Relaxed structures from a DFT study of a Si dangling bond (backed by two Si and one Ge, a model of the Pb1 centre) near the interface of SiO2 on Si0.5Ge0.5(001) strained to Si

They can include metastable forms and reference structures, such as a clean host or a free molecule. Learned potentials proposed many of the starting structures, and made any amorphous part.

A periodic cell (Ge44H5O69Si89, net moment 1 μB), relaxed in HSE06:
207
Lattice="10.8886 0 0 0 10.8886 0 0.5626 0.159 30.5215" pbc="T T T"
O 2.879 8.147 0.154
O 8.381 2.664 0.272
Si 4.414 4.146 0.633
Si 1.709 7.072 0.599
Si 3.948 9.308 0.641
Si 1.334 1.217 0.712
Si 7.291 1.533 0.772
Si 7.521 7.341 0.779
Si 9.157 9.099 0.755
Si 9.452 3.775 0.853
Si 2.821 5.391 1.878
Si 8.321 5.487 2.014
Ge 0.151 8.22 1.972
Ge 5.636 8.219 1.953
Si 2.815 10.857 2.017
Ge 5.724 2.788 2.055
Si 8.289 10.812 2.123
Ge 0.121 2.621 2.175
Ge 4.217 6.76 3.317
Ge 4.22 1.379 3.365
Si 1.548 4.075 3.395
Ge 9.722 6.786 3.438
Si 1.498 9.539 3.443
Si 7.025 4.152 3.48
Si 6.89 9.547 3.49
Ge 9.63 1.259 3.562
Si 2.895 2.76 4.794
Ge 5.563 5.428 4.839
Si 2.886 8.168 4.751
Si 8.315 8.188 4.799
Si 8.329 2.759 4.856
Ge 0.184 5.387 4.853
Ge 0.151 10.802 4.935
Ge 5.539 10.892 4.873
Ge 1.554 1.379 6.229
Ge 6.971 1.389 6.249
Si 4.198 4.08 6.242
Ge 1.579 6.809 6.219
Ge 6.982 6.82 6.227
Si 4.161 9.506 6.222
Si 9.67 4.063 6.257
Si 9.615 9.481 6.277
Si 2.877 5.418 7.647
Si 8.308 5.402 7.619
Ge 0.156 8.165 7.64
Ge 5.583 8.211 7.635
Si 2.845 10.849 7.628
Si 8.295 10.862 7.646
Ge 0.163 2.742 7.668
Ge 5.592 2.77 7.656
Ge 4.185 1.357 9.013
Ge 9.655 6.763 9.029
Si 1.516 9.527 9.045
Ge 9.636 1.349 9.067
Si 1.552 4.082 9.056
Si 6.991 4.093 9.058
Ge 4.209 6.809 9.063
Si 6.955 9.547 9.053
Si 2.89 2.745 10.442
Si 8.307 8.169 10.389
Ge 5.557 10.892 10.445
Si 8.305 2.755 10.473
Ge 5.609 5.416 10.469
Ge 11.04 5.387 10.455
Si 2.857 8.212 10.451
Ge 11.03 10.844 10.473
Si 9.599 9.484 11.809
Ge 1.565 1.36 11.852
Ge 6.909 1.405 11.878
Si 4.218 4.073 11.86
Si 9.666 4.068 11.877
Ge 1.542 6.789 11.851
Ge 7.014 6.815 11.861
Si 4.169 9.577 11.851
Si 2.91 5.413 13.249
Ge 10.966 8.138 13.214
Ge 5.586 8.245 13.183
Si 8.218 10.798 13.163
Ge 11.069 2.73 13.259
Si 8.347 5.415 13.276
Si 2.871 10.894 13.321
Ge 5.547 2.795 13.372
Ge 9.608 1.243 14.489
Ge 4.272 6.851 14.611
Si 1.471 9.463 14.568
Si 1.588 4.074 14.651
Si 7.017 4.148 14.721
Ge 9.642 6.789 14.745
Si 6.913 9.534 14.657
Ge 4.159 1.4 14.837
Si 8.367 2.663 15.941
Si 10.937 10.737 15.868
Si 2.819 8.17 15.96
Ge 11.129 5.407 16.08
Ge 5.823 5.71 16.099
Si 8.255 8.227 16.067
Si 2.994 3.001 16.235
Ge 5.622 10.88 16.162
O 1.026 0.931 16.605
Si 10.025 3.662 17.206
Si 4.247 4.596 17.347
Si 9.437 9.737 17.346
Si 7.325 1.154 17.396
Si 1.853 6.58 17.383
Si 4.003 9.588 17.359
Si 0.741 2.06 17.736
O 2.233 2.712 17.712
Ge 6.963 7.154 17.774
O 3.091 5.638 17.895
O 8.421 10.92 17.885
H 3.085 10.541 18.043
O 5.073 3.99 18.613
O 6.81 1.984 18.701
O 1.137 7.212 18.698
O 9.996 8.927 18.659
Si 5.367 8.543 18.894
O 11.181 1.254 19.059
Si 6.369 3.391 19.36
O 7.639 4.417 19.375
Si 10.659 7.656 19.422
O 9.643 6.381 19.452
Si 8.068 5.977 19.632
O 5.964 9.838 19.729
O 4.785 7.527 20.048
Si 10.936 1.257 20.648
O 5.889 3.117 20.862
O 11.061 8.144 20.908
O 9.353 1.206 21.034
O 0.707 2.611 21.194
O 7.78 6.268 21.217
Si 5.666 10.412 21.218
O 0.715 10.783 21.23
O 4.684 0.8 21.262
O 3.3 2.985 21.501
Si 4.756 2.353 21.717
Si 4.605 7.677 21.654
O 7.062 10.896 21.842
O 1.628 4.97 21.926
Si 10.95 9.442 21.863
O 3.087 7.267 22.013
Si 8.615 0.251 22.124
Si 1.829 3.352 22.074
O 4.954 9.213 22.05
O 9.37 9.711 22.112
O 5.588 6.703 22.476
Si 7.071 6.103 22.67
Si 2.367 6.081 22.838
O 5.249 2.525 23.249
O 7.012 4.554 23.151
O 0.797 9.163 23.261
O 8.761 0.926 23.574
O 1.591 2.815 23.574
O 3.508 5.258 23.634
O 7.798 6.949 23.845
O 1.372 6.709 23.936
Si 6.231 3.493 24.1
H 2.02 3.239 24.321
Si 0.702 8.083 24.452
O 10.068 7.767 24.803
O 7.234 2.554 24.942
Si 8.113 1.2 25.016
O 5.356 4.333 25.171
Si 3.949 5.109 25.167
Si 8.627 7.221 25.207
O 7.204 10.808 25.452
O 2.766 4.208 25.823
O 4.084 6.557 25.849
O 1.426 8.663 25.752
O 9.344 1.444 26.031
O 8.765 5.823 26.027
O 7.965 8.362 26.155
O 5.454 8.825 26.226
Si 6.898 9.55 26.432
H 2.876 10.624 26.416
O 0.797 2.671 26.675
Si 4.569 7.656 26.932
Si 2.179 9.447 26.944
Si 2.068 3.556 27.126
Si 10.189 2.231 27.151
O 9.403 3.615 27.49
Si 9.014 5.194 27.498
O 3.269 8.391 27.559
O 3.171 2.624 27.842
O 5.345 4.156 27.931
O 6.93 10.162 27.939
O 5.439 6.838 28.036
O 1.653 4.755 28.11
O 1.102 9.937 28.051
O 10.23 6.032 28.195
O 5.419 1.457 28.275
O 7.646 5.368 28.335
O 10.377 1.176 28.372
Si 4.615 2.832 28.53
Si 6.064 5.454 28.606
Si 6.186 0.228 29.013
Si 0.613 5.526 29.069
Si 11.043 10.755 29.074
O 9.935 9.744 29.701
O 1.44 6.708 29.796
O 5.122 10.219 29.841
H 7.787 7.261 29.872
O 7.273 0.907 29.987
O 4.448 3.149 30.109
O 10.918 4.48 30.138
H 2.502 2.268 30.249
O 5.794 5.383 30.209
O 0.985 0.324 30.375

A periodic cell (Ge44H5O69Si89, charge -1), relaxed in HSE06:
207
Lattice="10.8886 0 0 0 10.8886 0 0.5626 0.159 30.5215" pbc="T T T"
O 2.887 8.144 0.147
O 8.39 2.661 0.268
Si 4.423 4.148 0.629
Si 1.718 7.07 0.599
Si 3.956 9.305 0.64
Si 1.342 1.215 0.71
Si 7.298 1.532 0.771
Si 7.532 7.339 0.777
Si 9.167 9.098 0.753
Si 9.46 3.771 0.856
Si 2.83 5.389 1.877
Si 8.331 5.485 2.014
Ge 0.16 8.218 1.972
Ge 5.645 8.215 1.952
Si 2.822 10.853 2.015
Ge 5.732 2.788 2.053
Si 8.297 10.81 2.12
Ge 0.129 2.615 2.176
Ge 4.227 6.756 3.318
Ge 4.229 1.376 3.364
Si 1.558 4.072 3.395
Ge 9.732 6.782 3.44
Si 1.508 9.536 3.446
Si 7.035 4.149 3.481
Si 6.9 9.544 3.489
Ge 9.638 1.254 3.563
Si 2.904 2.757 4.795
Ge 5.574 5.424 4.842
Si 2.897 8.164 4.753
Si 8.324 8.185 4.8
Si 8.339 2.755 4.858
Ge 0.197 5.383 4.854
Ge 0.161 10.799 4.938
Ge 5.55 10.889 4.873
Ge 1.564 1.377 6.233
Si 4.208 4.075 6.244
Ge 1.59 6.805 6.223
Ge 6.993 6.817 6.23
Si 4.173 9.502 6.224
Ge 6.982 1.385 6.252
Si 9.684 4.056 6.259
Si 9.626 9.476 6.281
Si 8.324 5.396 7.618
Ge 0.166 8.159 7.645
Ge 5.594 8.207 7.641
Si 2.857 10.844 7.628
Ge 0.175 2.738 7.678
Ge 5.602 2.764 7.66
Si 2.889 5.413 7.652
Si 8.307 10.858 7.65
Ge 4.195 1.349 9.017
Ge 9.668 6.754 9.033
Si 1.529 9.522 9.047
Ge 9.647 1.343 9.077
Si 1.567 4.08 9.066
Si 7.007 4.088 9.056
Ge 4.223 6.802 9.07
Si 6.969 9.543 9.06
Si 2.909 2.741 10.449
Si 8.321 8.161 10.393
Si 8.315 2.752 10.479
Ge 5.631 5.41 10.472
Ge 11.052 5.384 10.467
Si 2.868 8.207 10.455
Ge 11.045 10.835 10.48
Ge 5.568 10.887 10.451
Si 9.614 9.47 11.815
Ge 1.577 1.359 11.854
Ge 6.916 1.402 11.885
Si 4.249 4.066 11.865
Si 9.674 4.064 11.887
Ge 1.556 6.791 11.863
Ge 7.03 6.809 11.873
Si 4.182 9.569 11.86
Si 2.931 5.402 13.242
Ge 10.975 8.13 13.237
Ge 5.598 8.236 13.197
Si 8.229 10.79 13.154
Ge 11.076 2.719 13.262
Si 8.362 5.415 13.296
Si 2.885 10.895 13.322
Ge 5.575 2.799 13.398
Ge 9.587 1.25 14.482
Si 1.597 4.082 14.63
Ge 4.286 6.832 14.62
Si 1.484 9.472 14.576
Si 6.931 9.533 14.661
Ge 4.165 1.4 14.845
Si 7.073 4.121 14.759
Ge 9.681 6.758 14.779
Si 10.94 10.767 15.855
Si 8.503 2.715 15.999
Si 2.819 8.155 15.955
Ge 11.104 5.293 16.108
Ge 5.84 5.684 16.115
Si 8.282 8.226 16.069
Si 2.969 3.001 16.228
Ge 5.648 10.894 16.164
O 0.984 1.012 16.56
Si 4.227 4.588 17.345
Si 1.817 6.552 17.348
Si 4.011 9.587 17.337
Si 9.449 9.763 17.345
Si 7.362 1.204 17.374
Si 9.902 3.8 17.527
Si 0.651 2.15 17.696
O 2.184 2.753 17.688
Ge 6.975 7.156 17.772
O 3.088 5.653 17.88
O 8.417 10.931 17.884
H 3.087 10.543 18.011
O 5.015 3.974 18.633
O 6.808 2.015 18.684
O 1.118 7.21 18.67
O 10.007 8.961 18.666
Si 5.364 8.54 18.881
O 11.195 1.24 19.018
Si 6.32 3.39 19.375
Si 10.666 7.682 19.418
O 7.526 4.464 19.494
O 9.626 6.44 19.516
Si 8.061 5.995 19.65
O 5.943 9.834 19.739
O 4.783 7.52 20.041
Si 10.914 1.268 20.591
O 5.829 3.054 20.866
O 11.108 8.178 20.896
O 9.331 1.194 20.992
O 0.653 2.628 21.171
O 7.78 6.328 21.243
Si 5.655 10.388 21.232
O 0.708 10.821 21.231
O 4.641 0.75 21.32
O 3.248 2.937 21.537
Si 4.601 7.654 21.642
Si 4.708 2.311 21.737
Si 10.961 9.469 21.848
O 7.052 10.888 21.847
O 1.614 4.971 21.899
O 3.075 7.263 22.002
Si 8.61 0.25 22.096
Si 1.773 3.348 22.06
O 4.973 9.175 22.071
O 9.376 9.715 22.103
O 5.553 6.657 22.475
Si 7.053 6.098 22.665
Si 2.346 6.078 22.815
O 7.01 4.539 23.132
O 5.218 2.516 23.265
O 0.796 9.188 23.26
O 8.757 0.935 23.548
O 1.495 2.849 23.571
O 3.474 5.25 23.627
O 1.347 6.712 23.909
O 7.744 6.937 23.873
Si 6.22 3.488 24.083
H 1.966 3.252 24.303
Si 0.682 8.086 24.425
O 10.042 7.774 24.761
O 7.223 2.55 24.933
Si 8.115 1.204 24.99
Si 3.943 5.112 25.149
O 5.355 4.345 25.153
Si 8.615 7.22 25.2
O 7.217 10.806 25.443
O 2.772 4.211 25.827
O 4.082 6.563 25.829
O 1.394 8.636 25.75
O 9.347 1.455 26.009
O 8.783 5.827 26.026
O 7.97 8.36 26.167
O 5.46 8.831 26.219
Si 6.905 9.553 26.425
H 2.851 10.608 26.369
O 0.801 2.671 26.673
Si 4.569 7.658 26.913
Si 2.164 9.435 26.919
Si 10.189 2.231 27.136
Si 2.073 3.556 27.123
O 9.406 3.615 27.486
Si 9.019 5.194 27.494
O 3.267 8.394 27.537
O 3.173 2.622 27.843
O 5.348 4.153 27.922
O 6.934 10.167 27.932
O 5.434 6.835 28.02
O 1.103 9.937 28.037
O 1.655 4.754 28.109
O 10.232 6.029 28.203
O 5.421 1.456 28.272
O 7.646 5.37 28.323
O 10.371 1.169 28.354
Si 4.619 2.832 28.526
Si 6.063 5.455 28.594
Si 6.191 0.229 29.01
Si 0.618 5.523 29.072
Si 11.046 10.756 29.061
O 9.945 9.744 29.697
O 1.447 6.706 29.795
O 5.13 10.217 29.838
H 7.8 7.258 29.869
O 7.279 0.91 29.981
O 4.457 3.151 30.104
O 10.929 4.474 30.14
O 5.795 5.386 30.196
H 2.518 2.271 30.258
O 0.995 0.335 30.354

A periodic cell (Ge44H5O69Si89, charge +1), relaxed in HSE06:
207
Lattice="10.8886 0 0 0 10.8886 0 0.5626 0.159 30.5215" pbc="T T T"
O 2.877 8.148 0.159
O 8.377 2.665 0.276
Si 4.415 4.144 0.629
Si 1.708 7.072 0.598
Si 3.945 9.31 0.641
Si 1.333 1.217 0.708
Si 7.29 1.533 0.774
Si 7.518 7.342 0.778
Si 9.152 9.101 0.756
Si 9.448 3.778 0.852
Si 2.82 5.392 1.876
Si 8.316 5.488 2.013
Ge 0.148 8.221 1.969
Ge 5.634 8.221 1.951
Si 2.812 10.858 2.017
Ge 5.721 2.787 2.054
Si 8.287 10.813 2.126
Ge 0.12 2.622 2.17
Ge 4.214 6.762 3.313
Ge 4.216 1.38 3.363
Si 1.544 4.077 3.392
Ge 9.717 6.788 3.434
Si 1.493 9.54 3.44
Si 7.02 4.153 3.477
Si 6.886 9.548 3.49
Ge 9.629 1.263 3.56
Si 2.882 8.17 4.747
Si 2.891 2.762 4.79
Ge 0.177 5.387 4.848
Ge 5.559 5.429 4.835
Si 8.311 8.189 4.796
Si 8.325 2.762 4.852
Ge 0.148 10.802 4.931
Ge 5.532 10.893 4.871
Ge 1.551 1.379 6.223
Ge 6.967 1.39 6.242
Si 4.194 4.082 6.237
Ge 1.573 6.808 6.211
Ge 6.976 6.821 6.223
Si 4.155 9.509 6.22
Si 9.659 4.068 6.255
Si 9.61 9.482 6.272
Ge 5.589 2.772 7.649
Si 2.87 5.418 7.639
Si 8.297 5.406 7.622
Ge 0.152 8.164 7.632
Ge 5.578 8.212 7.629
Si 2.841 10.851 7.627
Si 8.288 10.862 7.639
Ge 0.156 2.743 7.655
Ge 4.186 1.359 9.009
Si 1.543 4.079 9.043
Ge 9.647 6.771 9.026
Si 1.508 9.525 9.039
Si 6.949 9.548 9.047
Ge 9.629 1.353 9.054
Si 6.976 4.094 9.061
Ge 4.201 6.811 9.053
Si 2.881 2.745 10.43
Ge 11.035 5.385 10.441
Si 2.853 8.213 10.443
Si 8.298 8.176 10.388
Ge 5.555 10.892 10.442
Si 8.299 2.752 10.465
Ge 5.586 5.418 10.471
Ge 11.019 10.845 10.459
Ge 1.569 1.345 11.836
Ge 1.532 6.787 11.836
Ge 7.004 6.815 11.85
Si 9.59 9.502 11.809
Si 4.166 9.576 11.844
Ge 6.906 1.409 11.876
Si 4.184 4.074 11.863
Si 9.66 4.068 11.861
Ge 11.075 2.727 13.232
Ge 10.96 8.143 13.189
Ge 5.583 8.245 13.176
Si 8.21 10.811 13.183
Si 2.885 5.429 13.265
Si 8.338 5.409 13.256
Si 2.867 10.884 13.319
Ge 5.521 2.791 13.352
Ge 9.661 1.235 14.504
Ge 4.272 6.855 14.613
Si 1.472 9.44 14.556
Si 1.577 4.04 14.668
Si 6.977 4.163 14.685
Ge 9.614 6.809 14.707
Si 6.904 9.529 14.66
Ge 4.158 1.392 14.83
Si 8.271 2.637 15.907
Si 10.954 10.692 15.885
Si 2.828 8.174 15.97
Ge 11.122 5.489 16.078
Ge 5.823 5.718 16.097
Si 8.237 8.213 16.066
Si 3.015 2.991 16.242
Ge 5.609 10.868 16.165
O 1.091 0.811 16.675
Si 10.148 3.53 16.817
Si 4.274 4.583 17.348
Si 9.437 9.699 17.34
Si 7.317 1.103 17.422
Si 1.9 6.584 17.415
Si 4.008 9.581 17.386
Si 0.793 1.994 17.73
O 2.253 2.687 17.722
Ge 6.971 7.136 17.786
O 3.109 5.611 17.91
O 8.437 10.894 17.884
H 3.098 10.528 18.084
O 5.117 3.965 18.592
O 10.01 8.889 18.64
O 6.836 1.956 18.713
O 1.154 7.186 18.716
Si 5.385 8.537 18.91
O 11.081 1.362 19.066
O 7.699 4.379 19.325
Si 6.407 3.375 19.36
O 9.664 6.344 19.434
Si 10.667 7.631 19.431
Si 8.088 5.946 19.632
O 5.981 9.841 19.727
O 4.801 7.521 20.053
Si 10.915 1.288 20.674
O 5.92 3.13 20.86
O 11.051 8.136 20.908
O 9.342 1.242 21.074
O 4.694 0.819 21.232
O 0.733 2.614 21.211
O 7.784 6.224 21.206
Si 5.669 10.424 21.217
O 0.695 10.782 21.169
O 3.323 3.011 21.478
Si 4.773 2.367 21.71
Si 4.615 7.682 21.663
Si 10.942 9.45 21.847
O 7.059 10.91 21.848
O 1.636 4.976 21.939
O 3.097 7.269 22.008
O 4.948 9.226 22.039
Si 8.608 0.259 22.147
Si 1.86 3.362 22.086
O 9.364 9.721 22.089
O 5.612 6.72 22.477
Si 7.085 6.097 22.677
Si 2.372 6.094 22.849
O 5.258 2.527 23.241
O 7.011 4.554 23.161
O 0.796 9.189 23.241
O 8.763 0.908 23.601
O 1.646 2.802 23.577
O 3.513 5.273 23.642
O 7.836 6.949 23.827
O 1.374 6.74 23.929
Si 6.23 3.49 24.111
H 2.048 3.233 24.336
Si 0.71 8.118 24.447
O 10.078 7.804 24.809
O 7.232 2.55 24.948
Si 8.107 1.196 25.04
O 5.348 4.326 25.176
Si 3.945 5.111 25.179
Si 8.644 7.231 25.205
O 7.192 10.808 25.466
O 1.449 8.712 25.729
O 2.756 4.21 25.822
O 4.083 6.555 25.862
O 8.787 5.83 26.018
O 9.338 1.443 26.051
O 7.956 8.359 26.149
O 5.446 8.825 26.238
Si 6.891 9.545 26.442
H 2.897 10.648 26.458
O 0.794 2.67 26.68
Si 4.56 7.657 26.946
Si 2.185 9.466 26.952
Si 2.067 3.554 27.129
Si 10.187 2.236 27.164
O 9.403 3.623 27.494
Si 9.018 5.203 27.494
O 3.257 8.391 27.566
O 3.177 2.624 27.837
O 5.35 4.157 27.933
O 6.931 10.154 27.949
O 1.091 9.94 28.049
O 1.656 4.751 28.118
O 5.428 6.841 28.052
O 10.234 6.039 28.194
O 5.426 1.458 28.276
O 7.647 5.385 28.322
O 10.376 1.186 28.389
Si 4.619 2.833 28.528
Si 6.066 5.458 28.607
Si 6.186 0.227 29.015
Si 0.614 5.528 29.069
Si 11.038 10.757 29.077
O 9.929 9.748 29.704
O 1.441 6.709 29.798
O 5.116 10.223 29.844
H 7.785 7.261 29.871
O 7.272 0.902 29.995
O 4.445 3.15 30.108
O 10.914 4.486 30.14
H 2.5 2.266 30.243
O 5.806 5.377 30.213
O 0.984 0.316 30.382
